Relaxed surfaces of Zr4N3O (Cmmm)

Miller indices refer to the conventional cell with roughly a = 6.5 Å, b = 9.2 Å, c = 3.2 Å. A slab's termination, or an adsorbate's site, needn't be the most stable one. Unless it was free, the lattice is the bulk crystal's, which may come from another functional.

A (201) slab (12 N, 4 O and 16 Zr atoms), relaxed in RPBE:
32
Lattice="6.5481 0 0 -0.0051 6.5481 0 0 0 22.0894" pbc="T T F"
N 4.072 4.075 7.365
N 4.096 0.803 7.515
N 0.8 4.096 7.515
O 0.816 0.816 7.623
Zr 2.518 2.52 7.668
Zr 5.66 2.525 7.697
Zr 5.62 5.624 7.684
Zr 2.52 5.662 7.697
Zr 4.072 4.075 9.753
Zr 0.856 0.857 9.95
Zr 4.036 0.851 9.908
N 5.724 2.427 9.875
N 2.457 2.459 9.854
Zr 0.848 4.037 9.908
N 2.422 5.726 9.875
O 5.745 5.75 9.941
Zr 2.409 2.411 12.14
O 4.062 4.066 12.148
N 0.808 0.808 12.235
N 4.089 0.841 12.214
Zr 5.777 2.416 12.181
N 0.838 4.09 12.214
Zr 2.412 5.779 12.181
Zr 5.736 5.741 12.337
Zr 0.746 0.747 14.422
Zr 4.153 0.742 14.393
Zr 0.739 4.153 14.393
Zr 4.188 4.191 14.405
O 2.449 2.451 14.466
N 5.717 2.464 14.574
N 2.459 5.719 14.574
N 5.736 5.74 14.724

A (201) slab with H added as an adsorbate (1 H, 12 N, 4 O and 16 Zr atoms), relaxed in RPBE with the first 16 atoms held:
33
Lattice="6.5481 0 0 -0.0051 6.5481 0 0 0 22.0894" pbc="T T F"
N 4.072 4.075 6.115
N 4.096 0.803 6.265
N 0.8 4.096 6.265
O 0.816 0.816 6.373
Zr 2.518 2.52 6.418
Zr 5.66 2.525 6.447
Zr 5.62 5.624 6.434
Zr 2.52 5.662 6.447
Zr 4.072 4.075 8.503
N 5.724 2.427 8.625
N 2.457 2.459 8.604
N 2.422 5.726 8.625
Zr 0.856 0.857 8.7
Zr 4.036 0.851 8.658
Zr 0.848 4.037 8.658
O 5.745 5.75 8.691
Zr 2.417 2.419 10.891
Zr 5.77 2.428 10.932
O 4.078 4.082 10.894
Zr 2.423 5.772 10.932
N 0.825 0.826 10.972
N 4.091 0.835 10.971
N 0.832 4.092 10.971
Zr 5.76 5.765 11.074
Zr 0.754 0.755 13.157
Zr 4.172 0.766 13.155
O 2.476 2.478 13.19
Zr 0.762 4.173 13.155
N 5.725 2.48 13.274
N 2.475 5.727 13.274
Zr 4.178 4.182 13.44
N 5.739 5.745 13.451
H 4.052 4.056 15.339

A (201) slab with H added as an adsorbate (1 H, 12 N, 4 O and 16 Zr atoms), relaxed in RPBE with the first 16 atoms held:
33
Lattice="6.5481 0 0 -0.0051 6.5481 0 0 0 22.0894" pbc="T T F"
N 4.072 4.075 6.115
N 4.096 0.803 6.265
N 0.8 4.096 6.265
O 0.816 0.816 6.373
Zr 2.518 2.52 6.418
Zr 5.66 2.525 6.447
Zr 5.62 5.624 6.434
Zr 2.52 5.662 6.447
Zr 4.072 4.075 8.503
N 5.724 2.427 8.625
N 2.457 2.459 8.604
N 2.422 5.726 8.625
Zr 0.856 0.857 8.7
Zr 4.036 0.851 8.658
Zr 0.848 4.037 8.658
O 5.745 5.75 8.691
N 4.099 0.847 10.944
Zr 2.417 2.418 10.871
Zr 5.799 2.419 10.919
O 4.074 4.072 10.914
N 0.827 0.831 11.049
N 0.848 4.096 11.03
Zr 2.389 5.788 10.956
Zr 5.766 5.762 11.099
O 2.597 2.501 13.035
Zr 4.16 0.764 13.12
N 5.62 2.501 13.165
Zr 4.203 4.241 13.154
Zr 0.75 0.841 13.304
Zr 0.77 4.107 13.27
N 2.475 5.746 13.337
N 5.779 5.77 13.511
H 0.939 2.437 14.812
